Relaxed crystal structures

Zr2NbC3 (Pnma), relaxed in r2SCAN:
{"group": "Pnma", "cell": {"a": 6.544, "b": 4.632, "c": 9.813}, "sites": [["Zr", "4c", 0.1239, 0.25, 0.2492], ["Zr", "4c", 0.1269, 0.25, 0.9167], ["Nb", "4c", 0.1245, 0.25, 0.5836], ["C", "4c", 0.3688, 0.25, 0.4196], ["C", "4c", 0.3754, 0.25, 0.7502], ["C", "4c", 0.3801, 0.25, 0.0805]]}

Ta3NbC4 (Cmmm), relaxed in r2SCAN:
{"group": "Cmmm", "cell": {"a": 6.315, "b": 8.939, "c": 3.159}, "sites": [["Ta", "2a", 0, 0, 0], ["Ta", "4f", 0.25, 0.25, 0.5], ["Nb", "2b", 0.5, 0, 0], ["C", "4h", 0.2469, 0, 0.5], ["C", "4i", 0, 0.2483, 0]]}

TaNb2C2 (R-3m), relaxed in r2SCAN:
{"group": "R-3m", "cell": {"a": 3.152, "c": 22.476}, "sites": [["Ta", "3a", 0, 0, 0], ["Nb", "6c", 0, 0, 0.2216], ["C", "6c", 0, 0, 0.3914]]}

HfNbC (Pmn21), relaxed in r2SCAN:
{"group": "Pmn2_1", "cell": {"a": 3.246, "b": 5.212, "c": 5.378}, "sites": [["Hf", "2a", 0, 0.0274, 0], ["Nb", "2a", 0, 0.4727, 0.3687], ["C", "2a", 0, 0.7404, 0.686]]}

HfNbC (Imma), relaxed in r2SCAN:
{"group": "Imma", "cell": {"a": 6.689, "b": 6.526, "c": 8.346}, "sites": [["Hf", "8h", 0, 1.0096, 0.2703], ["Nb", "8i", 0.2229, 0.25, -0.0028], ["C", "4a", 0, 0, 0], ["C", "4c", 0.25, 0.25, 0.25]]}

HfNbC (P4/nmm), relaxed in r2SCAN:
{"group": "P4/nmm", "origin": 2, "cell": {"a": 3.339, "c": 7.999}, "sites": [["Hf", "2c", 0.25, 0.25, 0.8609], ["C", "2c", 0.25, 0.25, 0.1429], ["Nb", "2c", 0.25, 0.25, 0.4105]]}

HfNbC (P4/nmm), no spin, relaxed in r2SCAN:
{"group": "P4/nmm", "origin": 2, "cell": {"a": 3.301, "c": 16.109}, "sites": [["Hf", "2c", 0.25, 0.25, 0.07], ["Hf", "2c", 0.25, 0.25, 0.7898], ["C", "2c", 0.25, 0.25, 0.2175], ["C", "2c", 0.25, 0.25, 0.9271], ["Nb", "2c", 0.25, 0.25, 0.3495], ["Nb", "2c", 0.25, 0.25, 0.5505]]}

Hf2NbC2 (C2/c), relaxed in r2SCAN:
{"group": "C2/c", "cell": {"a": 5.554, "b": 9.823, "c": 5.548, "beta": 108.13}, "sites": [["Hf", "4e", 0, 0.0747, 0.25], ["Hf", "4e", 0, 0.7525, 0.25], ["Nb", "4e", 0, 0.4387, 0.25], ["C", "8f", 0.2449, 0.4162, 0.0005]]}
